Relaxed point defects in KNbO2 (P63/mmc)

Each is one defect in a periodic cell, named by the atoms that it adds and removes. Nearby atoms may have rearranged, and its site needn't be the most stable one. Unless it was free, the lattice is the bulk crystal's, which may come from another functional.

Nb in place of one O atom (K24Nb25O47, charge -3), loosely relaxed in r2SCAN:
96
Lattice="9.0294 5.2131 0 0 10.4262 0 0 0 12.8797" pbc="T T T"
K 1.614 2.676 0.015
K 3.058 5.214 0.031
K 7.419 7.892 0.005
K 5.968 10.422 0.034
K 4.546 2.642 0.052
K 0.001 5.109 0.063
K 6.095 5.283 0.105
K 4.484 7.853 0.058
K 2.934 10.496 0.102
Nb 9.022 6.018 1.748
O 1.466 9.373 1.793
O 7.562 14.569 1.785
O 1.556 4.385 1.945
O 4.536 4.391 1.943
O 0 6.901 1.923
O 3.008 6.96 1.929
O 4.49 9.603 1.948
O 7.474 9.598 1.946
O 6.018 12.169 1.924
O 3.107 1.814 2.031
O 5.923 7.029 2.035
Nb 0 3.464 3.196
Nb 6.055 3.508 3.217
Nb 1.502 6.088 3.234
Nb 2.972 8.721 3.221
Nb 7.523 11.3 3.234
Nb 9.026 13.872 3.18
Nb 3.055 3.534 3.275
Nb 4.478 6.132 3.27
Nb 5.975 8.747 3.278
Nb 4.552 11.346 3.27
Nb 1.598 1.011 3.441
Nb 7.43 6.228 3.451
O 1.554 4.391 4.547
O 4.56 4.39 4.549
O 2.965 6.982 4.541
O 1.452 9.502 4.533
O 4.47 9.603 4.55
O 7.478 9.606 4.548
O 9.027 12.149 4.526
O 6.064 12.196 4.543
O 7.575 14.715 4.532
O 0.004 1.868 4.706
O 3.226 1.895 4.659
O 5.8 7.108 4.665
K 0 0.01 6.415
K 1.567 2.659 6.446
K 0.001 5.18 6.375
K 3.052 5.225 6.408
K 6.056 5.248 6.39
K 1.485 7.802 6.405
K 7.465 7.872 6.446
K 5.979 10.438 6.408
K 2.971 10.463 6.39
K 7.544 13.015 6.406
K 4.61 2.663 6.478
K 4.416 7.877 6.48
O 1.523 6.035 8.332
O 0 8.655 8.318
O 7.507 11.247 8.332
O 0.001 3.453 8.355
O 3.042 3.473 8.371
O 4.523 6.072 8.364
O 7.519 6.075 8.35
O 2.993 8.686 8.366
O 5.988 8.685 8.369
O 1.51 11.288 8.352
O 4.506 11.285 8.364
O 6.037 13.898 8.366
Nb 0.004 1.721 9.633
Nb 1.518 4.312 9.639
Nb 0.003 6.876 9.585
Nb 3.012 6.929 9.649
Nb 6.016 6.94 9.646
Nb 1.508 9.527 9.617
Nb 7.519 9.524 9.638
Nb 6.024 12.141 9.649
Nb 3.021 12.154 9.648
Nb 7.529 14.74 9.615
Nb 4.537 4.336 9.659
Nb 4.5 9.549 9.659
O 0.002 8.521 10.815
O 0.001 3.449 10.918
O 3.04 3.472 10.927
O 1.496 6.03 10.915
O 7.505 6.074 10.89
O 2.982 8.68 10.947
O 5.989 8.684 10.928
O 7.534 11.24 10.914
O 1.524 11.288 10.893
O 6.049 13.894 10.945
O 4.525 6.08 10.952
O 4.507 11.292 10.952
K 9.024 15.332 12.443
K 1.501 7.685 12.864
K 7.525 12.891 12.86

Nb in place of one O atom (K24Nb25O47, charge -2, atomic moments summing to 0.9 μB), loosely relaxed in r2SCAN:
96
Lattice="9.0294 5.2131 0 0 10.4262 0 0 0 12.8797" pbc="T T T"
K 4.549 2.643 0.037
K 1.617 2.682 0.005
K 3.042 5.232 0.018
K 1.503 7.772 0.027
K 5.972 10.418 0.03
K 0.008 5.129 0.056
K 6.066 5.262 0.084
K 4.51 7.839 0.053
K 2.938 10.491 0.083
Nb 8.912 6.043 1.727
O 7.557 14.541 1.776
O 1.554 4.385 1.942
O 4.535 4.391 1.936
O 0.01 6.918 1.924
O 3.007 6.986 1.928
O 1.426 9.566 1.909
O 4.493 9.591 1.948
O 6.022 12.158 1.925
O 5.992 7 2.049
O 7.494 9.575 1.951
O 3.11 12.22 2.006
Nb 0.021 3.447 3.203
Nb 6.044 3.496 3.215
Nb 1.506 6.092 3.229
Nb 2.984 8.725 3.237
Nb 7.529 11.291 3.23
Nb 8.996 13.863 3.207
Nb 3.051 3.53 3.25
Nb 4.488 6.127 3.262
Nb 5.994 8.738 3.276
Nb 4.558 11.335 3.26
Nb 1.622 0.968 3.386
Nb 7.457 6.206 3.532
O 1.551 4.38 4.526
O 4.546 4.38 4.536
O 2.973 6.981 4.528
O 1.453 9.51 4.536
O 4.482 9.6 4.544
O 7.494 9.596 4.544
O 9.026 12.149 4.52
O 6.058 12.186 4.532
O 3.167 1.874 4.612
O 7.56 14.696 4.551
O 0.058 1.834 4.704
O 5.806 7.1 4.654
K 0.009 5.182 6.383
K 3.044 5.226 6.409
K 6.035 5.235 6.413
K 1.488 7.8 6.415
K 0.003 10.423 6.441
K 5.989 10.43 6.416
K 2.978 10.459 6.402
K 7.536 13 6.422
K 1.57 2.661 6.463
K 4.425 7.871 6.487
K 7.485 7.863 6.451
K 4.587 13.072 6.458
O 1.525 6.039 8.341
O 7.517 6.076 8.348
O 0.001 8.649 8.323
O 7.51 11.245 8.336
O 0.006 3.458 8.357
O 3.042 3.477 8.374
O 4.516 6.074 8.367
O 2.994 8.685 8.368
O 5.991 8.685 8.366
O 1.513 11.29 8.355
O 4.506 11.287 8.364
O 6.027 13.891 8.36
Nb 0.003 1.725 9.632
Nb 1.519 4.318 9.647
Nb 0.004 6.877 9.592
Nb 6.013 6.942 9.641
Nb 1.508 9.529 9.619
Nb 7.521 9.525 9.637
Nb 6.022 12.141 9.647
Nb 3.021 12.157 9.65
Nb 7.525 14.741 9.609
Nb 4.536 4.337 9.659
Nb 3.011 6.934 9.656
Nb 4.499 9.552 9.658
O 0.002 8.525 10.819
O 0.004 3.453 10.92
O 3.043 3.477 10.93
O 1.495 6.051 10.932
O 7.496 6.08 10.888
O 5.987 8.687 10.923
O 7.53 11.237 10.912
O 1.523 11.289 10.898
O 6.05 13.894 10.939
O 4.526 6.082 10.95
O 2.985 8.683 10.954
O 4.507 11.292 10.953
K 8.992 15.356 12.418
K 7.432 7.912 12.835
K 7.519 12.88 12.839

O in place of one K atom (K23Nb24O49, charge -1), loosely relaxed in r2SCAN:
96
Lattice="9.0294 5.2131 0 0 10.4262 0 0 0 12.8797" pbc="T T T"
O 0 0.003 -0.001
K 1.374 2.38 0
K 4.515 2.606 0
K 3.01 5.213 0
K 6.283 5.214 -0.001
K 7.658 7.588 0
K 4.515 7.821 -0.001
K 1.374 8.046 0
K 2.739 10.427 0
K 6.019 10.426 0
K 9.028 10.427 0
K 7.659 13.266 0
O 1.5 4.326 1.943
O 4.533 4.348 1.943
O 2.998 6.963 1.944
O 7.531 9.539 1.943
O 4.498 9.561 1.944
O 6.034 12.177 1.943
O 6.027 6.946 1.961
O 0.001 6.958 1.961
O 3.004 12.159 1.961
O 0.004 1.749 2.074
O 1.519 9.549 2.075
O 7.515 14.763 2.074
Nb 3.011 3.473 3.222
Nb 1.506 6.082 3.222
Nb 4.517 6.081 3.223
Nb 6.022 8.687 3.223
Nb 4.515 11.294 3.222
Nb 7.526 11.294 3.222
Nb 0 3.48 3.251
Nb 6.015 3.472 3.25
Nb 7.534 6.078 3.269
Nb 0.002 8.695 3.269
Nb 3.016 8.685 3.253
Nb 1.501 11.29 3.27
O 3.022 1.744 4.525
O 4.5 4.343 4.516
O 1.511 4.356 4.515
O 0 6.938 4.525
O 3.018 6.938 4.516
O 6.01 6.956 4.524
O 4.53 9.557 4.516
O 7.518 9.57 4.516
O 6.013 12.152 4.515
O 0.001 1.755 4.568
O 7.509 4.335 4.567
O 1.522 9.548 4.569
K 0 0 6.44
K 1.513 2.621 6.44
K 4.515 2.607 6.44
K 0 5.213 6.44
K 3.009 5.213 6.44
K 6.002 5.213 6.439
K 1.513 7.805 6.441
K 4.514 7.82 6.44
K 7.516 7.834 6.439
K 3.027 10.426 6.441
K 6.019 10.427 6.44
K 7.516 13.019 6.44
O 1.519 0.879 8.312
O 7.508 6.092 8.311
O 9.027 13.884 8.313
O -0.001 3.489 8.354
O 3.017 3.488 8.364
O 6.008 3.47 8.355
O 1.511 6.07 8.363
O 4.499 6.083 8.364
O 3.019 8.683 8.356
O 6.011 8.701 8.363
O 4.528 11.296 8.364
O 7.517 11.283 8.364
Nb 3.013 1.742 9.629
Nb 7.528 4.35 9.612
Nb 9.027 6.946 9.61
Nb 6.013 6.955 9.627
Nb 1.495 9.563 9.61
Nb 9.028 12.158 9.629
Nb 1.503 4.344 9.657
Nb 4.514 4.346 9.658
Nb 3.008 6.952 9.657
Nb 4.512 9.559 9.657
Nb 7.524 9.558 9.657
Nb 6.018 12.166 9.658
O 1.513 0.878 10.806
O 7.51 6.091 10.805
O 9.026 13.889 10.806
O 2.995 3.463 10.937
O 6.025 3.48 10.919
O 1.498 6.1 10.937
O 4.531 6.079 10.936
O 3.001 8.694 10.918
O 6.031 8.677 10.936
O 9.028 8.681 10.919
O 4.495 11.292 10.937
O 7.528 11.314 10.937

O in place of one K atom (K23Nb24O49, charge -3), loosely relaxed in r2SCAN:
96
Lattice="9.0294 5.2131 0 0 10.4262 0 0 0 12.8797" pbc="T T T"
O 0.001 0.002 0
K 1.356 2.351 0.001
K 3.011 5.215 0
K 6.316 5.214 -0.001
K 7.677 7.554 0
K 4.516 7.822 0
K 1.359 8.074 0.001
K 2.699 10.426 0.001
K 6.018 10.425 0
K 9.027 10.427 0
K 4.515 13.031 0
K 7.679 13.3 0
O 1.499 4.332 1.938
O 4.529 4.346 1.938
O 3 6.965 1.937
O 7.53 9.542 1.938
O 4.498 9.559 1.938
O 6.028 12.175 1.938
O 3.001 1.734 1.956
O 6.027 6.946 1.956
O 9.028 12.174 1.956
O 0 1.784 2.085
O 7.483 4.322 2.086
O 1.541 9.535 2.086
Nb 3.001 3.475 3.227
Nb 1.502 6.09 3.227
Nb 4.515 6.08 3.227
Nb 6.021 8.688 3.227
Nb 4.506 11.292 3.227
Nb 7.52 11.3 3.227
Nb 1.495 0.867 3.266
Nb 6.005 3.47 3.264
Nb 7.528 6.08 3.265
Nb 3.015 8.685 3.266
Nb 9.026 8.7 3.265
Nb 9.025 13.911 3.267
O 3.013 1.741 4.538
O 4.495 4.343 4.534
O 1.512 4.363 4.534
O 3.019 6.936 4.535
O 6.013 6.955 4.537
O 4.532 9.556 4.535
O 7.516 9.574 4.535
O 6.007 12.148 4.534
O 9.027 12.159 4.538
O 7.509 4.337 4.578
O 9.028 6.966 4.578
O 1.517 9.55 4.579
K 0 0 6.44
K 1.513 2.621 6.439
K 4.515 2.607 6.44
K 0 5.214 6.44
K 3.01 5.214 6.439
K 6.003 5.213 6.439
K 1.513 7.806 6.44
K 4.515 7.82 6.44
K 7.516 7.834 6.439
K 3.026 10.426 6.44
K 6.019 10.426 6.44
K 7.516 13.019 6.44
O 1.519 0.877 8.302
O 0.001 3.482 8.342
O 3.021 3.492 8.345
O 6.015 3.473 8.342
O 1.514 6.066 8.345
O 4.497 6.083 8.344
O 7.513 6.089 8.301
O 0.001 8.672 8.302
O 3.016 8.685 8.343
O 6.01 8.703 8.344
O 4.533 11.297 8.345
O 7.516 11.278 8.345
Nb 0.004 1.73 9.614
Nb 0.002 6.936 9.615
Nb 6.014 6.955 9.614
Nb 1.501 9.561 9.614
Nb 3.023 12.17 9.615
Nb 7.535 14.773 9.614
Nb 1.509 4.34 9.653
Nb 4.522 4.347 9.653
Nb 3.009 6.951 9.653
Nb 4.515 9.559 9.653
Nb 7.527 9.551 9.652
Nb 6.026 12.165 9.653
O 1.545 0.894 10.794
O 7.487 6.104 10.794
O 0.001 8.642 10.794
O 0.001 3.467 10.923
O 3.001 3.465 10.942
O 6.028 3.48 10.923
O 1.499 6.097 10.943
O 4.532 6.081 10.943
O 3.002 8.693 10.923
O 6.03 8.675 10.942
O 4.499 11.293 10.942
O 7.529 11.309 10.942

O in place of one K atom (K23Nb24O49, charge -2, atomic moments summing to 0.8 μB), relaxed in r2SCAN:
96
Lattice="9.0294 5.2131 0 0 10.4262 0 0 0 12.8797" pbc="T T T"
O 0 0.001 0
K 1.39 2.408 0
K 4.515 2.606 0
K 3.01 5.214 0
K 6.249 5.214 0
K 7.641 7.617 0
K 4.515 7.821 0
K 1.39 8.018 0.001
K 2.774 10.426 0.001
K 6.019 10.426 0
K 9.028 10.426 0
K 7.642 13.236 0
O 1.5 4.328 1.931
O 4.531 4.349 1.931
O 2.997 6.965 1.931
O 7.529 9.54 1.931
O 4.496 9.562 1.931
O 6.032 12.175 1.932
O 3.003 1.734 1.951
O 0 1.753 2.049
O 7.511 4.337 2.049
O 6.025 6.947 1.95
O -0.001 6.959 1.95
O 1.516 9.55 2.049
Nb 3.006 3.477 3.222
Nb 6.013 3.474 3.249
Nb 1.502 6.084 3.222
Nb 4.511 6.082 3.222
Nb 3.009 8.689 3.249
Nb 6.017 8.69 3.222
Nb 9.027 8.694 3.249
Nb 4.511 11.294 3.223
Nb 7.522 11.296 3.222
Nb 1.498 0.868 3.265
Nb 7.526 6.081 3.264
Nb 9.026 13.908 3.265
O 3.018 1.744 4.53
O 4.502 4.344 4.524
O 1.51 4.356 4.524
O 3.015 6.941 4.524
O 6.009 6.957 4.53
O 4.526 9.557 4.524
O 7.518 9.568 4.524
O 6.012 12.153 4.523
O 9.028 12.154 4.53
O -0.001 1.752 4.565
O 7.511 4.338 4.565
O 1.516 9.551 4.565
K 0 0 6.44
K 1.512 2.619 6.44
K 4.515 2.607 6.44
K 0 5.213 6.44
K 3.01 5.214 6.44
K 6.005 5.214 6.44
K 1.512 7.808 6.44
K 4.514 7.82 6.44
K 7.517 7.832 6.44
K 3.024 10.426 6.44
K 6.019 10.426 6.44
K 7.517 13.021 6.44
O 1.518 0.876 8.315
O 0.001 3.485 8.35
O 7.513 6.089 8.314
O 0 8.674 8.315
O 3.018 3.487 8.356
O 6.011 3.471 8.35
O 1.511 6.071 8.356
O 4.503 6.083 8.356
O 3.019 8.683 8.35
O 6.013 8.698 8.356
O 4.527 11.296 8.356
O 7.518 11.283 8.356
Nb 0.003 1.732 9.615
Nb 3.015 1.74 9.631
Nb 0.002 6.946 9.631
Nb 6.021 6.951 9.63
Nb 1.502 9.56 9.615
Nb 7.532 14.773 9.615
Nb 1.508 4.342 9.657
Nb 4.518 4.345 9.658
Nb 3.012 6.949 9.657
Nb 4.517 9.557 9.657
Nb 7.527 9.555 9.657
Nb 6.023 12.164 9.658
O 1.518 0.877 10.831
O 7.513 6.089 10.831
O 0 8.673 10.831
O 0 3.467 10.93
O 2.998 3.464 10.949
O 6.027 3.48 10.93
O 1.5 6.099 10.948
O 4.532 6.078 10.949
O 3.003 8.693 10.929
O 6.032 8.675 10.948
O 4.497 11.29 10.948
O 7.528 11.311 10.948

O in place of one Nb atom (K24Nb23O49, charge -1), loosely relaxed in r2SCAN:
96
Lattice="9.0294 5.2131 0 0 10.4262 0 0 0 12.8797" pbc="T T T"
K 1.508 7.868 0
K 9.025 10.498 0.039
K 7.512 13.081 0
K 5.937 5.155 0.088
K 3.086 10.368 0.088
O 2.997 1.738 1.932
O 1.492 4.344 1.931
O 4.477 4.326 1.941
O 7.534 4.358 1.928
O 9.025 6.944 1.927
O 3.01 6.954 1.923
O 6.022 6.951 1.932
O 4.543 9.539 1.941
O 1.487 9.571 1.928
O 7.526 9.557 1.93
O 6.01 12.167 1.923
O 9.024 12.188 1.937
Nb 1.488 0.871 3.22
Nb 2.985 3.469 3.22
Nb 6.009 3.476 3.22
Nb 1.497 6.092 3.22
Nb 4.502 6.08 3.22
Nb 7.527 6.084 3.22
Nb 3.006 8.69 3.221
Nb 6.029 8.681 3.22
Nb 9.021 8.684 3.22
Nb 4.512 11.293 3.22
Nb 7.518 11.304 3.22
Nb 9.022 13.923 3.22
O 2.996 1.738 4.509
O 1.492 4.344 4.509
O 4.477 4.325 4.499
O 7.534 4.358 4.513
O 9.025 6.945 4.513
O 3.01 6.954 4.517
O 6.023 6.951 4.509
O 4.543 9.539 4.499
O 1.486 9.571 4.513
O 7.527 9.557 4.51
O 6.01 12.167 4.517
O 9.024 12.188 4.503
K 2.966 5.205 6.445
K 5.936 5.155 6.354
K 1.508 7.867 6.44
K 3.086 10.368 6.353
K 6.055 10.416 6.446
K 9.025 10.497 6.401
K 7.511 13.08 6.441
K 1.463 2.611 6.499
K 4.462 2.578 6.47
K 4.558 7.792 6.471
K 7.557 7.82 6.499
K 9.027 5.338 6.738
O 7.087 6.057 8.28
O 1.94 11.278 8.278
O 9.024 13.859 8.34
O 2.917 3.464 8.401
O 5.963 3.476 8.372
O 1.481 6.131 8.377
O 4.391 6.056 8.382
O 3.057 8.689 8.37
O 6.107 8.672 8.401
O 9.027 8.918 8.355
O 4.632 11.264 8.381
O 7.536 11.342 8.38
O 0 0.37 9.661
Nb 4.433 4.311 9.66
Nb 1.427 4.43 9.66
Nb 7.456 4.437 9.66
Nb 5.909 6.837 9.659
Nb 2.969 6.989 9.659
Nb 4.592 9.521 9.659
Nb 7.602 9.642 9.66
Nb 1.567 9.653 9.659
Nb 3.115 12.049 9.659
Nb 6.052 12.198 9.66
Nb 9.024 12.24 9.659
O 2.917 3.464 10.918
O 5.963 3.476 10.947
O 1.482 6.132 10.942
O 4.392 6.057 10.937
O 3.056 8.689 10.949
O 6.108 8.672 10.919
O 4.632 11.264 10.939
O 7.536 11.342 10.939
O 7.085 6.058 11.04
O 9.027 8.918 10.965
O 1.941 11.278 11.041
O 9.024 13.859 10.98
K 9.027 5.342 12.573
K 1.464 2.612 12.823
K 4.463 2.578 12.848
K 4.558 7.792 12.848
K 7.557 7.821 12.823
K 2.967 5.205 12.874
K 6.055 10.417 12.874

O in place of one Nb atom (K24Nb23O49, charge -3, atomic moments summing to 1.7 μB), loosely relaxed in r2SCAN:
96
Lattice="9.0294 5.2131 0 0 10.4262 0 0 0 12.8797" pbc="T T T"
K 9.026 10.494 0.004
K 5.922 5.149 0.072
K 3.1 10.364 0.071
O 2.998 1.736 1.933
O 1.492 4.341 1.933
O 4.473 4.324 1.944
O 7.532 4.356 1.93
O 6.021 6.949 1.934
O 9.025 6.944 1.928
O 3.007 6.953 1.925
O 4.546 9.536 1.944
O 1.488 9.569 1.93
O 7.528 9.555 1.932
O 6.012 12.166 1.925
O 9.024 12.185 1.937
Nb 1.49 0.869 3.22
Nb 2.984 3.465 3.22
Nb 6.008 3.475 3.22
Nb 1.496 6.089 3.22
Nb 4.5 6.078 3.22
Nb 7.526 6.083 3.22
Nb 3.006 8.689 3.221
Nb 6.031 8.679 3.22
Nb 9.021 8.681 3.22
Nb 4.513 11.291 3.22
Nb 7.519 11.302 3.22
Nb 9.022 13.92 3.22
O 2.999 1.736 4.507
O 1.492 4.341 4.508
O 4.474 4.324 4.496
O 7.532 4.356 4.51
O 6.021 6.949 4.506
O 9.025 6.944 4.512
O 3.007 6.953 4.515
O 4.546 9.536 4.497
O 1.488 9.569 4.511
O 7.528 9.554 4.508
O 6.012 12.166 4.515
O 9.024 12.185 4.503
K 5.922 5.15 6.37
K 3.099 10.365 6.371
K 9.026 10.493 6.436
K 1.471 2.607 6.546
K 2.957 5.207 6.471
K 4.551 7.788 6.491
K 7.55 7.82 6.543
K 1.506 7.874 6.465
K 6.064 10.42 6.471
K 4.47 13.002 6.49
K 7.515 13.087 6.467
K 9.026 5.347 6.775
O 7.099 6.042 8.251
O 9.026 8.872 8.321
O 1.922 11.254 8.252
O 9.026 13.858 8.337
O 2.984 3.485 8.369
O 5.971 3.476 8.363
O 1.483 6.127 8.358
O 4.409 6.074 8.364
O 3.047 8.69 8.362
O 6.038 8.698 8.368
O 4.615 11.285 8.362
O 7.539 11.338 8.361
Nb 4.46 4.34 9.66
Nb 1.443 4.369 9.659
Nb 7.451 4.454 9.661
O 9.025 5.585 9.669
Nb 5.942 6.919 9.659
Nb 2.974 6.977 9.659
Nb 4.563 9.549 9.659
Nb 7.58 9.579 9.659
Nb 1.571 9.668 9.66
Nb 3.084 12.13 9.659
Nb 6.051 12.187 9.659
Nb 9.027 12.218 9.66
O 2.984 3.485 10.949
O 6.038 8.698 10.95
O 5.972 3.476 10.956
O 1.484 6.127 10.96
O 4.408 6.074 10.954
O 3.047 8.69 10.957
O 9.026 8.873 10.998
O 4.617 11.285 10.955
O 7.539 11.337 10.958
O 9.026 13.854 10.985
O 7.094 6.043 11.071
O 1.928 11.255 11.069
K 9.026 5.35 12.538
K 1.471 2.607 12.775
K 2.958 5.207 12.848
K 4.552 7.787 12.828
K 7.55 7.821 12.777
K 6.064 10.42 12.848
K 4.469 13.001 12.829
K 1.507 7.873 12.856
K 7.514 13.086 12.854

O in place of one Nb atom (K24Nb23O49, charge -2, atomic moments summing to 0.9 μB), loosely relaxed in r2SCAN:
96
Lattice="9.0294 5.2131 0 0 10.4262 0 0 0 12.8797" pbc="T T T"
K 9.026 10.491 0.012
K 5.928 5.152 0.08
K 3.093 10.366 0.08
O 2.997 1.737 1.932
O 1.492 4.341 1.93
O 4.475 4.324 1.943
O 7.534 4.357 1.929
O 9.026 6.944 1.926
O 3.008 6.953 1.923
O 6.022 6.95 1.932
O 4.545 9.537 1.942
O 1.487 9.57 1.928
O 7.528 9.555 1.93
O 6.011 12.165 1.924
O 9.024 12.184 1.935
Nb 1.489 0.869 3.22
Nb 2.984 3.467 3.22
Nb 6.009 3.475 3.22
Nb 1.496 6.089 3.22
Nb 4.501 6.079 3.22
Nb 7.527 6.083 3.22
Nb 3.006 8.689 3.22
Nb 6.031 8.68 3.22
Nb 9.021 8.682 3.22
Nb 4.513 11.292 3.22
Nb 7.519 11.302 3.22
Nb 9.023 13.92 3.22
O 2.997 1.737 4.509
O 1.492 4.341 4.51
O 4.475 4.324 4.497
O 7.533 4.357 4.512
O 6.023 6.95 4.508
O 9.026 6.944 4.514
O 3.008 6.953 4.517
O 4.545 9.537 4.498
O 1.487 9.57 4.512
O 7.528 9.555 4.51
O 6.012 12.165 4.516
O 9.025 12.184 4.505
K 5.928 5.152 6.36
K 3.093 10.366 6.36
K 9.026 10.49 6.428
K 1.467 2.608 6.527
K 2.963 5.205 6.461
K 4.555 7.79 6.482
K 7.554 7.821 6.523
K 1.507 7.871 6.453
K 6.059 10.418 6.462
K 4.468 13.002 6.481
K 7.514 13.086 6.452
K 9.025 5.347 6.765
O 7.084 6.05 8.265
O 1.936 11.261 8.267
O 9.025 13.861 8.337
O 2.957 3.467 8.383
O 5.967 3.478 8.367
O 1.486 6.133 8.367
O 4.397 6.067 8.375
O 3.053 8.693 8.366
O 6.073 8.677 8.388
O 9.024 8.881 8.361
O 4.622 11.278 8.375
O 7.537 11.351 8.367
Nb 4.445 4.325 9.66
Nb 1.431 4.405 9.66
Nb 7.453 4.446 9.66
O 9.025 5.586 9.662
Nb 5.917 6.874 9.66
Nb 2.97 6.988 9.659
Nb 4.58 9.537 9.659
Nb 7.595 9.625 9.66
Nb 1.567 9.659 9.659
Nb 3.099 12.093 9.66
Nb 6.049 12.197 9.659
Nb 9.028 12.232 9.66
O 2.957 3.467 10.937
O 4.397 6.067 10.944
O 6.073 8.677 10.932
O 4.623 11.278 10.944
O 5.968 3.478 10.952
O 1.486 6.133 10.952
O 3.053 8.693 10.953
O 9.024 8.881 10.959
O 7.537 11.351 10.953
O 9.025 13.86 10.982
O 7.083 6.05 11.054
O 1.937 11.261 11.052
K 9.025 5.349 12.551
K 1.467 2.608 12.794
K 4.555 7.79 12.837
K 7.554 7.821 12.797
K 4.468 13.002 12.839
K 2.963 5.205 12.859
K 1.507 7.871 12.867
K 6.059 10.418 12.858
K 7.514 13.086 12.868

O in place of one Nb atom (K24Nb23O49, charge -4, atomic moments summing to 0.8 μB), loosely relaxed in r2SCAN:
96
Lattice="9.0294 5.2131 0 0 10.4262 0 0 0 12.8797" pbc="T T T"
K 5.914 5.148 0.07
K 3.107 10.362 0.068
O 2.998 1.737 1.934
O 1.491 4.339 1.935
O 4.47 4.321 1.947
O 7.532 4.358 1.932
O 6.022 6.949 1.937
O 9.024 6.943 1.929
O 3.007 6.956 1.927
O 4.546 9.533 1.946
O 1.489 9.569 1.931
O 7.529 9.556 1.934
O 6.014 12.166 1.928
O 9.022 12.181 1.937
Nb 1.49 0.87 3.22
Nb 2.982 3.464 3.22
Nb 6.009 3.477 3.221
Nb 1.495 6.089 3.22
Nb 4.499 6.076 3.221
Nb 7.526 6.083 3.22
Nb 3.005 8.69 3.22
Nb 6.032 8.681 3.22
Nb 9.02 8.679 3.22
Nb 4.514 11.288 3.22
Nb 7.519 11.3 3.22
Nb 9.023 13.918 3.221
O 2.999 1.737 4.505
O 1.492 4.339 4.505
O 4.471 4.32 4.494
O 7.533 4.357 4.509
O 6.023 6.949 4.504
O 9.025 6.943 4.511
O 3.006 6.956 4.513
O 4.546 9.533 4.495
O 1.49 9.569 4.509
O 7.529 9.555 4.507
O 6.015 12.166 4.512
O 9.023 12.18 4.504
K 5.914 5.149 6.371
K 3.107 10.364 6.373
K 9.026 10.484 6.45
K 2.953 5.209 6.476
K 4.55 7.788 6.495
K 1.505 7.876 6.469
K 6.069 10.422 6.477
K 4.474 13.001 6.493
K 7.517 13.092 6.47
K 1.474 2.605 6.563
K 7.548 7.82 6.56
K 9.025 5.348 6.781
O 7.102 6.034 8.235
O 1.916 11.243 8.239
O 9.026 8.846 8.327
O 9.028 13.859 8.335
O 3.003 3.493 8.358
O 5.976 3.476 8.358
O 1.485 6.127 8.35
O 4.411 6.079 8.354
O 3.043 8.689 8.357
O 6.021 8.707 8.361
O 4.612 11.293 8.354
O 7.54 11.342 8.351
Nb 4.47 4.348 9.66
Nb 1.449 4.351 9.659
Nb 7.448 4.462 9.661
O 9.024 5.588 9.668
Nb 5.948 6.944 9.659
Nb 2.974 6.974 9.659
Nb 4.551 9.562 9.659
Nb 7.575 9.563 9.659
Nb 1.574 9.674 9.66
Nb 3.071 12.156 9.659
Nb 6.049 12.185 9.659
Nb 9.028 12.213 9.66
O 3.003 3.493 10.961
O 5.976 3.476 10.961
O 1.485 6.127 10.969
O 4.41 6.08 10.965
O 3.043 8.689 10.962
O 6.021 8.707 10.957
O 9.026 8.847 10.992
O 4.613 11.293 10.964
O 7.54 11.342 10.968
O 9.028 13.855 10.987
O 7.098 6.036 11.086
O 1.921 11.244 11.082
K 9.025 5.35 12.533
K 1.474 2.605 12.758
K 2.953 5.208 12.843
K 4.551 7.786 12.823
K 7.548 7.821 12.761
K 6.069 10.422 12.843
K 4.474 13 12.826
K 1.505 7.875 12.852
K 9.026 10.485 12.87
K 7.517 13.092 12.85
